Relaxed crystal structures

BaPb3I8 (R-3m), relaxed in r2SCAN+rVV10:
{"group": "R-3m", "cell": {"a": 4.69, "c": 84.021}, "sites": [["Ba", "3a", 0, 0, 0], ["Pb", "3b", 0, 0, 0.5], ["Pb", "6c", 0, 0, 0.4184], ["I", "6c", 0, 0, 0.0636], ["I", "6c", 0, 0, 0.1452], ["I", "6c", 0, 0, 0.2267], ["I", "6c", 0, 0, 0.309]]}

Ba2PbI3F3 (P4/nmm), relaxed in r2SCAN+rVV10:
{"group": "P4/nmm", "origin": 1, "cell": {"a": 4.548, "c": 23.897}, "sites": [["F", "2a", 0, 0, 0], ["F", "4f", 0, 0, 0.3284], ["Pb", "2c", 0, 0.5, 0.0521], ["Ba", "2c", 0, 0.5, 0.3866], ["Ba", "2c", 0, 0.5, 0.7298], ["I", "2c", 0, 0.5, 0.8939], ["I", "2c", 0, 0.5, 0.2087], ["I", "2c", 0, 0.5, 0.5518]]}

Ca2PbI6 (P-3m1), relaxed in r2SCAN+rVV10:
{"group": "P-3m1", "cell": {"a": 4.496, "c": 21.043}, "sites": [["Pb", "1a", 0, 0, 0], ["Ca", "2c", 0, 0, 0.3351], ["I", "2d", "1/3", "2/3", 0.0911], ["I", "2d", "1/3", "2/3", 0.4187], ["I", "2d", "1/3", "2/3", 0.7485]]}

Ca2PbI6 (R-3), relaxed in r2SCAN+rVV10:
{"group": "R-3", "cell": {"a": 7.817, "c": 20.918}, "sites": [["Pb", "3a", 0, 0, 0], ["Ca", "6c", 0, 0, 0.3336], ["I", "18f", 0.3436, 0.0008, 0.0858]]}
